Relaxed structures from a DFT study of a Ge dangling bond (backed by three Ge) near the interface of SiO2 on Ge(001)

They can include metastable forms and reference structures, such as a clean host or a free molecule. Learned potentials proposed many of the starting structures, and made any amorphous part.

A reaction's end (Ge96H5O71Si30, net moment 1 μB), relaxed in r2SCAN:
202
Lattice="11.3532 0 0 0 11.3532 0 -0.0758 -0.4005 28.642" pbc="T T T"
O 11.338 5.697 0.37
O 5.646 11.216 0.371
Ge 9.826 10.115 0.637
Ge 6.934 6.861 0.807
Ge 10.271 4.378 0.886
Ge 3.645 3.691 1.049
Ge 4.509 10.044 1.045
Ge 6.697 1.115 1.054
Ge 2.002 1.845 1.099
Ge 1.138 6.793 1.152
Ge 8.43 5.463 2.163
Ge 11.17 8.58 2.155
Ge 0.054 2.738 2.296
Ge 5.652 8.335 2.316
Ge 8.441 11.273 2.277
Ge 5.46 2.728 2.367
Ge 2.707 5.464 2.435
Ge 2.857 11.292 2.369
Ge 9.817 7.022 3.585
Ge 1.331 9.841 3.647
Ge 9.898 1.328 3.662
Ge 7.024 4.111 3.666
Ge 4.19 6.94 3.714
Ge 7.094 9.774 3.72
Ge 4.222 1.27 3.882
Ge 1.32 4.112 3.885
Ge 8.456 2.717 5.097
Ge 5.637 5.543 5.12
Ge 11.221 5.619 5.114
Ge 2.745 8.396 5.08
Ge 8.477 8.363 5.137
Ge 11.298 11.249 5.105
Ge 2.773 2.692 5.244
Ge 5.669 11.18 5.18
Ge 9.834 4.172 6.533
Ge 1.336 6.992 6.54
Ge 7.033 6.966 6.548
Ge 4.172 9.785 6.539
Ge 9.895 9.806 6.535
Ge 1.331 1.28 6.593
Ge 7.074 1.287 6.559
Ge 4.223 4.139 6.577
Ge 11.27 2.748 7.945
Ge 5.599 8.373 7.946
Ge 5.637 2.705 7.979
Ge 2.773 5.564 7.953
Ge 8.434 5.558 7.984
Ge 11.297 8.406 7.986
Ge 2.764 11.21 7.973
Ge 8.478 11.217 7.964
Ge 4.195 1.277 9.382
Ge 9.879 1.315 9.359
Ge 1.358 4.137 9.379
Ge 7.04 4.132 9.408
Ge 4.195 6.969 9.38
Ge 9.865 6.974 9.402
Ge 1.353 9.82 9.417
Ge 7.018 9.799 9.357
Ge 5.609 -0.15 10.795
Ge 11.282 -0.072 10.799
Ge 2.776 2.699 10.798
Ge 8.466 2.694 10.793
Ge 5.604 5.548 10.804
Ge 11.301 5.55 10.808
Ge 2.797 8.399 10.791
Ge 8.426 8.407 10.801
Ge 7.045 1.261 12.193
Ge 4.209 4.104 12.215
Ge 9.898 4.084 12.213
Ge 1.383 6.998 12.192
Ge 7.005 6.983 12.229
Ge 4.194 9.801 12.247
Ge 9.82 9.89 12.188
Ge 1.355 1.303 12.258
Ge 11.3 8.498 13.507
Ge 5.652 2.659 13.605
Ge 2.791 5.547 13.596
Ge 8.449 5.514 13.554
Ge 2.753 -0.151 13.668
Ge 8.402 -0.111 13.705
Ge 11.293 2.695 13.715
Ge 5.58 8.384 13.701
Ge 9.915 6.993 14.807
Ge 4.188 1.279 15.036
Ge 7.076 4.085 14.998
Ge 1.337 4.224 15.073
Ge 4.131 6.979 15.112
Ge 1.351 9.786 15.114
Ge 9.839 1.283 15.161
Ge 6.975 9.796 15.153
Ge 0.368 6.189 16.208
Ge 3.045 3.008 16.296
Ge 5.478 5.319 16.333
Ge 8.699 8.463 16.271
Ge 8.79 3.081 16.425
Ge 2.233 7.887 16.39
Ge 5.533 -0.101 16.537
Ge 11.005 10.926 16.508
H 9.872 4.148 16.578
O 9.972 9.534 16.834
O 4.245 4.173 16.894
O 6.648 0.987 17.381
O 2.436 2.321 17.826
O 6.447 5.704 17.784
O 10.854 6.04 17.762
O 8.289 7.64 17.773
O 4.581 10.458 17.836
O 8.379 2.732 18.123
O 5.738 8.145 18.107
O 11.268 0.008 18.218
H 3.524 6.757 18.516
Si 6.938 7.098 18.453
Si 7.059 1.944 18.623
O 1.264 4.493 18.74
H 3.508 6.037 18.696
Si 5.166 9.408 18.933
O 5.883 2.971 18.996
Si 2.209 3.248 19.126
Si 0.148 5.576 19.166
O 8.937 10.559 19.342
Si 10.541 10.733 19.529
O 3.565 3.896 19.688
O 6.379 10.038 19.767
O 0.822 6.864 19.884
O 11.079 9.25 19.878
O 7.317 1.117 19.98
O 4.052 8.874 19.957
O 10.391 4.897 20.106
O 7.242 7.028 20.061
Si 5.081 3.722 20.155
Si 7.636 10.911 20.225
O 1.588 2.389 20.345
O 5.596 5.202 20.463
O 10.827 0.364 20.781
Si 0.504 8.183 20.768
O 9.543 2.627 21.221
Si 6.872 5.877 21.153
Si 9.57 4.242 21.323
O 8.067 4.803 21.273
O 1.865 8.877 21.312
Si 3.405 8.395 21.353
O 3.377 6.771 21.489
O 5.138 2.964 21.586
O 1.677 4.542 21.829
O 7.874 10.642 21.793
Si 10.434 1.45 21.903
Si 1.614 2.895 21.889
O 11.061 7.679 22.095
Si 2.667 5.686 22.473
O 0.36 2.169 22.578
O 4.198 9.085 22.585
O 2.888 2.42 22.746
O 10.307 4.614 22.723
O 6.469 6.377 22.652
Si 4.256 3.264 22.914
O 9.667 0.683 23.106
Si 8.182 0.065 23.178
O 3.868 4.826 23.155
O 7.17 1.304 23.401
O 1.758 6.568 23.483
O 4.859 0.141 23.571
Si 0.358 7.402 23.56
Si 4.35 10.001 23.913
O 8.318 5.342 24.14
Si 5.795 1.272 24.242
O 5.088 2.719 24.165
Si 9.906 5.153 24.187
Si 7.049 6.314 24.175
O 0.618 8.838 24.241
O 10.67 6.551 24.448
O 7.964 10.367 24.384
O 7.532 7.8 24.55
O 2.904 10.169 24.597
O 5.485 9.378 24.9
Si 7.085 9.234 25.129
Si 1.628 9.493 25.304
O 10.222 4.139 25.411
O 6.12 5.723 25.388
O 6.095 1.004 25.816
O 8.298 2.445 26.066
O 0.803 10.574 26.196
O 2.2 8.312 26.254
Si 9.202 3.69 26.589
H 9.641 7.92 26.634
O 7.487 9.268 26.707
Si 6.881 2.055 26.768
Si 6.532 4.981 26.792
O 6.012 3.44 26.858
O 8.164 4.918 26.935
Si 8.645 8.501 27.56
Si 2.443 8.353 27.845
Si 0.81 10.857 27.796
O 9.946 3.238 27.942
O 1.677 0.841 28.07
O 5.932 5.762 28.089
O 7.223 1.466 28.218
O 3.947 8.815 28.193
H 3.923 3.646 28.256
O 2.084 6.912 28.444
O 10.742 -0.32 28.545
O 1.457 9.506 28.476
O 8.064 7.408 28.58

A reaction's end (Ge96H5O71Si30, net moment 1 μB), relaxed in r2SCAN:
202
Lattice="11.3532 0 0 0 11.3532 0 -0.0758 -0.4005 28.642" pbc="T T T"
O 11.339 5.692 0.366
O 5.641 11.212 0.371
Ge 9.816 10.114 0.643
Ge 6.929 6.868 0.801
Ge 10.271 4.38 0.898
Ge 6.699 1.113 1.04
Ge 3.645 3.696 1.04
Ge 4.505 10.043 1.048
Ge 1.999 1.851 1.093
Ge 1.137 6.796 1.137
Ge 8.436 5.48 2.162
Ge 11.173 8.581 2.151
Ge 0.059 2.743 2.303
Ge 5.654 8.339 2.319
Ge 8.439 11.28 2.281
Ge 5.467 2.735 2.351
Ge 2.712 5.473 2.425
Ge 2.857 11.3 2.364
Ge 9.825 7.029 3.588
Ge 1.333 9.848 3.641
Ge 9.902 1.333 3.663
Ge 7.028 4.119 3.656
Ge 4.192 6.944 3.714
Ge 7.098 9.78 3.723
Ge 4.23 1.278 3.872
Ge 1.329 4.122 3.883
Ge 8.462 2.727 5.093
Ge 5.644 5.547 5.115
Ge 11.231 5.626 5.116
Ge 2.749 8.407 5.076
Ge 8.485 8.37 5.139
Ge 11.304 11.254 5.104
Ge 2.786 2.7 5.24
Ge 5.673 11.189 5.178
Ge 9.842 4.177 6.532
Ge 1.344 7.006 6.538
Ge 7.043 6.968 6.546
Ge 4.181 9.791 6.538
Ge 9.904 9.813 6.536
Ge 1.343 1.284 6.587
Ge 7.08 1.296 6.556
Ge 4.234 4.146 6.575
Ge 11.284 2.753 7.94
Ge 2.79 5.581 7.945
Ge 5.612 8.378 7.945
Ge 5.649 2.714 7.981
Ge 8.444 5.562 7.986
Ge 11.302 8.412 7.991
Ge 2.777 11.218 7.974
Ge 8.485 11.225 7.96
Ge 4.21 1.287 9.382
Ge 9.887 1.321 9.352
Ge 7.051 4.139 9.416
Ge 1.374 4.156 9.36
Ge 4.215 6.975 9.385
Ge 9.87 6.978 9.409
Ge 1.368 9.823 9.416
Ge 7.033 9.802 9.356
Ge 5.63 -0.146 10.791
Ge 11.292 -0.068 10.791
Ge 2.795 2.732 10.781
Ge 8.483 2.702 10.797
Ge 5.622 5.556 10.825
Ge 11.321 5.556 10.802
Ge 2.814 8.402 10.795
Ge 8.43 8.406 10.819
Ge 1.353 1.35 12.21
Ge 7.066 1.261 12.191
Ge 4.22 4.118 12.234
Ge 9.915 4.102 12.209
Ge 1.404 6.992 12.193
Ge 4.199 9.825 12.242
Ge 9.845 9.884 12.19
Ge 7.004 6.996 12.274
Ge 0.007 8.514 13.522
Ge 2.735 -0.106 13.613
Ge 5.669 2.651 13.611
Ge 8.493 5.53 13.582
Ge 2.802 5.552 13.629
Ge 8.432 -0.12 13.705
Ge 11.302 2.7 13.709
Ge 5.557 8.41 13.741
Ge 9.982 7.016 14.834
Ge 4.183 1.266 15.017
Ge 7.146 4.039 14.984
Ge 1.331 4.214 15.086
Ge 1.471 9.761 15.074
Ge 9.894 1.243 15.158
Ge 4.131 6.965 15.17
Ge 7.003 9.803 15.159
Ge 3.063 2.999 16.293
Ge 5.553 5.287 16.309
Ge 0.37 6.148 16.288
Ge 8.724 8.47 16.287
Ge 5.529 -0.112 16.523
Ge 8.828 3.023 16.453
Ge 11.109 10.865 16.505
H 9.915 4.08 16.623
O 4.297 4.154 16.842
O 10.001 9.54 16.847
Ge 2.473 7.285 16.987
O 6.577 1.043 17.357
H 2.299 8.658 17.621
O 2.463 2.335 17.838
O 6.519 5.661 17.772
O 10.744 5.937 17.777
O 8.272 7.694 17.799
O 4.615 10.408 17.821
O 8.359 2.705 18.141
H 3.029 6.329 18.05
O 0.007 -0.033 18.211
O 5.685 8.034 18.158
Si 6.956 7.06 18.471
Si 7.003 1.962 18.621
O 1.132 4.398 18.798
Si 5.188 9.365 18.927
O 5.863 3.027 18.996
Si 2.214 3.259 19.138
Si 0.048 5.523 19.194
O 8.966 10.679 19.285
Si 10.571 10.742 19.51
O 3.54 4.047 19.589
O 6.462 9.961 19.694
O 0.75 6.835 19.852
O 11.006 9.231 19.886
O 7.21 1.1 19.966
O 4.074 8.916 19.989
Si 5.024 3.79 20.121
O 7.305 6.971 20.073
O 10.293 4.903 20.166
Si 7.646 10.918 20.178
O 1.74 2.359 20.396
O 5.569 5.244 20.49
Si 0.465 8.16 20.746
O 10.887 0.37 20.759
O 9.523 2.585 21.238
Si 6.869 5.863 21.186
O 1.835 8.867 21.247
Si 3.38 8.409 21.347
Si 9.515 4.197 21.379
O 7.998 4.724 21.353
O 5.005 2.979 21.524
O 3.357 6.783 21.469
O 7.905 10.63 21.74
O 1.689 4.54 21.838
Si 10.454 1.423 21.896
Si 1.645 2.891 21.928
O 11.057 7.661 22.094
Si 2.67 5.698 22.47
O 0.364 2.17 22.564
O 4.132 9.096 22.607
O 6.473 6.395 22.677
O 10.274 4.571 22.765
O 2.866 2.454 22.878
Si 4.248 3.292 22.923
Si 8.201 0.037 23.136
O 9.699 0.628 23.087
O 3.881 4.86 23.161
O 7.197 1.285 23.347
O 4.857 0.165 23.537
O 1.764 6.579 23.483
Si 0.362 7.407 23.559
Si 4.326 10.038 23.911
O 5.169 2.753 24.111
Si 5.825 1.281 24.192
Si 9.902 5.157 24.218
O 8.316 5.364 24.182
Si 7.035 6.317 24.207
O 0.628 8.85 24.224
O 7.956 10.346 24.339
O 10.68 6.553 24.45
O 7.496 7.802 24.605
O 2.889 10.231 24.612
O 5.465 9.414 24.893
Si 7.062 9.258 25.131
Si 1.62 9.518 25.298
O 6.103 5.707 25.409
O 10.225 4.161 25.453
O 6.114 1.003 25.768
O 8.302 2.449 26.058
O 2.208 8.338 26.241
O 0.774 10.578 26.195
Si 9.195 3.69 26.612
H 9.621 7.97 26.617
Si 6.883 2.041 26.747
O 7.478 9.338 26.705
Si 6.516 4.962 26.812
O 6.003 3.418 26.859
O 8.147 4.905 26.965
Si 8.621 8.536 27.548
Si 2.438 8.361 27.834
Si 0.796 10.862 27.795
O 9.929 3.224 27.966
O 1.661 0.848 28.065
O 5.912 5.728 28.116
O 7.223 1.431 28.188
H 3.912 3.648 28.244
O 3.943 8.806 28.2
O 2.063 6.916 28.414
O 8.017 7.417 28.523
O 1.456 9.514 28.469
O 10.733 -0.32 28.552

A reaction's end (Ge96H5O71Si30, net moment 1 μB), relaxed in r2SCAN:
202
Lattice="11.3532 0 0 0 11.3532 0 -0.0758 -0.4005 28.642" pbc="T T T"
O 11.32 5.687 0.361
O 5.626 11.205 0.362
Ge 9.806 10.105 0.63
Ge 6.915 6.853 0.795
Ge 10.252 4.368 0.875
Ge 6.678 1.106 1.043
Ge 3.627 3.682 1.041
Ge 4.489 10.035 1.037
Ge 1.984 1.836 1.094
Ge 1.118 6.782 1.144
Ge 11.151 8.569 2.148
Ge 8.412 5.454 2.152
Ge 0.034 2.729 2.288
Ge 5.632 8.324 2.307
Ge 8.42 11.263 2.269
Ge 5.442 2.718 2.358
Ge 2.688 5.454 2.427
Ge 2.838 11.283 2.363
Ge 9.799 7.012 3.577
Ge 1.312 9.829 3.64
Ge 9.879 1.318 3.654
Ge 7.006 4.101 3.656
Ge 4.171 6.929 3.707
Ge 7.075 9.764 3.711
Ge 4.204 1.26 3.874
Ge 1.301 4.102 3.877
Ge 8.438 2.707 5.088
Ge 5.619 5.532 5.111
Ge 11.202 5.609 5.106
Ge 2.726 8.385 5.074
Ge 8.458 8.352 5.129
Ge 11.279 11.238 5.097
Ge 2.755 2.682 5.236
Ge 5.651 11.17 5.173
Ge 9.816 4.162 6.524
Ge 1.317 6.981 6.534
Ge 7.015 6.955 6.54
Ge 4.154 9.774 6.53
Ge 9.876 9.796 6.528
Ge 1.312 1.269 6.584
Ge 7.056 1.276 6.551
Ge 4.204 4.128 6.569
Ge 11.252 2.737 7.936
Ge 2.755 5.552 7.947
Ge 5.58 8.362 7.938
Ge 5.618 2.694 7.971
Ge 8.417 5.548 7.975
Ge 11.277 8.395 7.979
Ge 2.746 11.199 7.965
Ge 8.459 11.206 7.957
Ge 9.861 1.306 9.35
Ge 6.999 9.786 9.35
Ge 4.177 1.265 9.374
Ge 1.34 4.123 9.373
Ge 7.022 4.122 9.398
Ge 4.177 6.959 9.373
Ge 9.846 6.963 9.396
Ge 1.335 9.81 9.408
Ge 11.264 -0.081 10.788
Ge 2.756 2.682 10.792
Ge 8.447 2.685 10.785
Ge 5.587 5.537 10.796
Ge 11.283 5.538 10.801
Ge 2.778 8.388 10.784
Ge 8.405 8.394 10.796
Ge 5.592 11.191 10.787
Ge 7.028 1.249 12.184
Ge 4.191 4.09 12.201
Ge 9.878 4.075 12.206
Ge 1.366 6.985 12.184
Ge 6.984 6.972 12.227
Ge 4.174 9.792 12.24
Ge 9.803 9.879 12.175
Ge 1.335 1.287 12.255
Ge 11.279 8.492 13.493
Ge 5.631 2.643 13.596
Ge 2.784 5.53 13.582
Ge 8.43 5.503 13.553
Ge 2.73 -0.168 13.669
Ge 8.389 -0.12 13.696
Ge 11.275 2.686 13.708
Ge 5.556 8.374 13.695
Ge 9.903 6.987 14.798
Ge 4.165 1.27 15.033
Ge 7.061 4.06 14.991
Ge 1.322 4.215 15.059
Ge 4.119 6.948 15.102
Ge 1.323 9.756 15.106
Ge 6.958 9.788 15.138
Ge 9.828 1.27 15.159
Ge 0.355 6.18 16.196
Ge 3.029 3.008 16.294
Ge 5.473 5.301 16.328
Ge 8.681 8.459 16.26
Ge 8.773 3.061 16.429
Ge 2.213 7.849 16.35
Ge 5.513 -0.116 16.523
Ge 10.998 10.912 16.505
H 9.85 4.132 16.591
O 9.947 9.533 16.831
O 4.205 4.198 16.898
O 6.611 0.989 17.364
O 10.832 6.051 17.749
O 2.421 2.327 17.825
O 6.462 5.679 17.767
O 8.253 7.662 17.768
H 2.501 8.18 17.812
O 4.57 10.425 17.815
O 8.351 2.711 18.125
O 5.676 8.081 18.115
O 11.274 -0.008 18.211
Si 6.919 7.081 18.447
Si 7.017 1.937 18.614
O 1.249 4.511 18.715
Si 5.147 9.378 18.919
O 5.851 2.979 18.978
Si 2.188 3.266 19.117
Si 0.123 5.58 19.154
O 8.929 10.596 19.328
Si 10.533 10.734 19.524
O 3.536 3.911 19.695
O 6.394 9.989 19.718
O 0.797 6.863 19.88
O 11.043 9.242 19.877
O 7.249 1.1 19.97
O 4.035 8.881 19.964
Si 5.057 3.736 20.139
O 10.37 4.888 20.089
O 7.247 7.016 20.052
Si 7.613 10.902 20.204
H 3.994 0.615 20.301
O 1.542 2.412 20.328
O 5.578 5.217 20.436
O 10.834 0.358 20.777
Si 0.478 8.18 20.765
Si 6.858 5.869 21.14
O 9.53 2.614 21.203
Si 9.55 4.229 21.307
O 8.043 4.782 21.26
Si 3.379 8.392 21.349
O 1.84 8.877 21.302
O 3.35 6.766 21.469
O 5.138 2.986 21.575
O 1.647 4.547 21.832
O 7.846 10.633 21.773
Si 10.423 1.442 21.894
Si 1.589 2.9 21.878
O 11.039 7.674 22.093
Si 2.646 5.687 22.464
O 0.344 2.166 22.576
O 6.453 6.366 22.639
O 4.168 9.07 22.59
O 2.877 2.419 22.71
O 10.283 4.604 22.708
Si 4.24 3.267 22.896
O 9.643 0.673 23.087
O 3.846 4.826 23.146
Si 8.157 0.057 23.158
O 7.144 1.296 23.383
O 1.746 6.576 23.477
O 4.833 0.133 23.559
Si 0.34 7.398 23.556
Si 4.325 9.995 23.912
O 5.062 2.712 24.15
O 8.301 5.337 24.131
Si 5.771 1.266 24.226
Si 9.888 5.142 24.174
Si 7.03 6.306 24.164
O 0.593 8.835 24.238
O 10.657 6.536 24.44
O 7.94 10.36 24.364
O 7.508 7.794 24.539
O 2.881 10.166 24.599
O 5.463 9.375 24.897
Si 7.064 9.23 25.117
Si 1.603 9.488 25.301
O 10.202 4.126 25.397
O 6.101 5.714 25.376
O 6.073 0.997 25.801
O 8.278 2.434 26.054
O 2.175 8.305 26.249
O 0.778 10.567 26.193
Si 9.183 3.679 26.577
H 9.624 7.912 26.625
O 7.474 9.267 26.694
Si 6.86 2.046 26.755
O 5.992 3.432 26.845
Si 6.513 4.971 26.781
O 8.146 4.907 26.924
Si 8.627 8.495 27.549
Si 2.422 8.345 27.839
Si 0.789 10.85 27.793
O 9.928 3.228 27.93
O 1.658 0.833 28.065
O 5.914 5.752 28.078
O 7.2 1.456 28.205
H 3.904 3.636 28.248
O 3.926 8.807 28.185
O 2.065 6.903 28.437
O 10.723 -0.327 28.545
O 1.436 9.498 28.472
O 8.04 7.404 28.567

A reaction's end (Ge96H5O71Si30, net moment 1 μB), relaxed in r2SCAN:
202
Lattice="11.3532 0 0 0 11.3532 0 -0.0758 -0.4005 28.642" pbc="T T T"
O 11.326 5.689 0.363
O 5.632 11.207 0.365
Ge 9.811 10.109 0.627
Ge 6.919 6.855 0.796
Ge 10.258 4.371 0.877
Ge 6.683 1.109 1.045
Ge 3.633 3.685 1.044
Ge 4.495 10.037 1.039
Ge 1.99 1.84 1.096
Ge 1.124 6.786 1.144
Ge 11.156 8.573 2.147
Ge 8.418 5.457 2.154
Ge 0.041 2.732 2.29
Ge 5.638 8.327 2.309
Ge 8.427 11.267 2.27
Ge 5.448 2.721 2.361
Ge 2.695 5.459 2.429
Ge 2.844 11.286 2.364
Ge 9.805 7.016 3.578
Ge 1.318 9.833 3.641
Ge 9.886 1.321 3.656
Ge 7.013 4.105 3.659
Ge 4.178 6.933 3.71
Ge 7.082 9.768 3.713
Ge 4.211 1.263 3.877
Ge 1.308 4.106 3.879
Ge 8.445 2.711 5.092
Ge 5.626 5.535 5.114
Ge 11.209 5.613 5.109
Ge 2.733 8.389 5.076
Ge 8.465 8.356 5.131
Ge 11.286 11.242 5.099
Ge 2.762 2.686 5.239
Ge 5.658 11.173 5.175
Ge 9.824 4.165 6.528
Ge 1.325 6.984 6.536
Ge 7.023 6.959 6.543
Ge 4.162 9.778 6.535
Ge 9.884 9.799 6.53
Ge 1.32 1.272 6.587
Ge 7.063 1.28 6.554
Ge 4.212 4.132 6.572
Ge 11.26 2.741 7.94
Ge 5.589 8.365 7.942
Ge 5.626 2.698 7.974
Ge 2.762 5.556 7.95
Ge 8.424 5.552 7.98
Ge 11.287 8.399 7.981
Ge 2.754 11.204 7.969
Ge 8.467 11.209 7.959
Ge 4.186 1.27 9.379
Ge 9.869 1.307 9.354
Ge 1.349 4.127 9.377
Ge 7.03 4.125 9.403
Ge 4.184 6.962 9.376
Ge 9.857 6.966 9.399
Ge 1.344 9.813 9.412
Ge 7.009 9.789 9.354
Ge 11.272 -0.08 10.793
Ge 2.765 2.689 10.799
Ge 8.456 2.688 10.788
Ge 5.593 5.54 10.801
Ge 11.293 5.542 10.806
Ge 2.788 8.392 10.789
Ge 8.418 8.398 10.8
Ge 5.601 11.194 10.789
Ge 7.037 1.253 12.186
Ge 4.199 4.099 12.216
Ge 9.888 4.078 12.209
Ge 1.376 6.99 12.191
Ge 6.995 6.973 12.226
Ge 4.183 9.797 12.245
Ge 9.816 9.882 12.186
Ge 1.342 1.291 12.258
Ge 11.294 8.49 13.506
Ge 5.64 2.644 13.599
Ge 2.784 5.544 13.603
Ge 8.436 5.502 13.554
Ge 2.737 -0.163 13.672
Ge 8.399 -0.114 13.698
Ge 11.283 2.689 13.712
Ge 5.573 8.38 13.694
Ge 9.902 6.987 14.801
Ge 4.172 1.274 15.034
Ge 7.073 4.055 14.994
Ge 1.326 4.215 15.073
Ge 4.144 6.967 15.117
Ge 1.359 9.749 15.126
Ge 6.97 9.794 15.139
Ge 9.841 1.27 15.161
Ge 0.35 6.178 16.205
Ge 3.041 3.013 16.302
Ge 5.489 5.301 16.328
Ge 8.69 8.463 16.262
Ge 8.781 3.055 16.434
Ge 2.241 7.85 16.416
Ge 5.515 -0.119 16.522
Ge 11.013 10.911 16.503
H 9.858 4.127 16.598
O 9.961 9.534 16.828
O 4.215 4.206 16.902
O 6.603 0.987 17.372
O 2.433 2.332 17.834
O 6.485 5.678 17.765
O 10.822 6.041 17.752
O 8.273 7.665 17.772
O 4.567 10.409 17.803
O 8.352 2.704 18.128
O 5.699 8.08 18.102
O 11.273 -0.003 18.212
Si 6.937 7.08 18.445
Si 7.016 1.936 18.619
O 1.26 4.523 18.711
Si 5.149 9.367 18.909
O 5.855 2.983 18.985
Si 2.191 3.275 19.121
Si 0.127 5.582 19.154
O 8.925 10.595 19.327
Si 10.53 10.737 19.522
O 3.539 3.91 19.712
O 6.384 9.992 19.719
O 0.8 6.871 19.869
O 4.035 8.848 19.94
O 11.042 9.247 19.878
O 7.247 1.099 19.975
H 3.647 0.454 20.106
Si 5.063 3.742 20.146
O 10.382 4.887 20.096
O 7.257 7.02 20.052
Si 7.608 10.899 20.203
O 1.527 2.428 20.327
O 5.583 5.225 20.433
H 4.104 0.588 20.678
O 10.832 0.36 20.775
Si 0.483 8.185 20.761
Si 6.864 5.873 21.14
O 9.531 2.616 21.207
Si 9.555 4.231 21.31
O 8.049 4.787 21.258
Si 3.383 8.388 21.337
O 1.846 8.882 21.294
O 3.347 6.765 21.475
O 5.152 3 21.586
O 1.644 4.552 21.843
O 7.842 10.631 21.773
Si 10.425 1.443 21.895
Si 1.588 2.905 21.879
O 11.048 7.674 22.09
Si 2.645 5.689 22.474
O 0.347 2.163 22.578
O 6.457 6.368 22.639
O 4.179 9.078 22.569
O 2.882 2.423 22.701
O 10.286 4.603 22.712
Si 4.243 3.272 22.901
O 9.643 0.671 23.085
Si 8.156 0.057 23.156
O 3.845 4.83 23.156
O 7.146 1.298 23.383
O 1.748 6.581 23.487
O 4.838 0.134 23.556
Si 0.341 7.401 23.558
Si 4.33 9.993 23.898
O 8.301 5.334 24.133
Si 5.773 1.267 24.227
O 5.059 2.71 24.156
Si 9.889 5.143 24.177
Si 7.033 6.306 24.164
O 0.59 8.837 24.242
O 10.654 6.541 24.438
O 7.941 10.361 24.363
O 7.514 7.793 24.54
O 2.884 10.16 24.582
O 5.465 9.37 24.885
Si 7.066 9.229 25.114
Si 1.609 9.49 25.297
O 10.206 4.13 25.401
O 6.104 5.715 25.378
O 6.078 0.997 25.802
O 8.282 2.436 26.056
O 2.184 8.31 26.247
O 0.791 10.575 26.19
Si 9.186 3.682 26.58
H 9.624 7.917 26.623
O 7.471 9.268 26.692
Si 6.864 2.047 26.756
O 5.996 3.432 26.846
Si 6.516 4.973 26.782
O 8.149 4.909 26.926
Si 8.627 8.499 27.547
Si 2.428 8.349 27.838
Si 0.796 10.854 27.791
O 9.931 3.231 27.934
O 1.663 0.837 28.067
O 5.918 5.753 28.08
O 7.204 1.457 28.206
O 3.932 8.809 28.187
H 3.91 3.638 28.251
O 2.069 6.907 28.435
O 10.728 -0.325 28.539
O 1.443 9.502 28.47
O 8.043 7.407 28.566
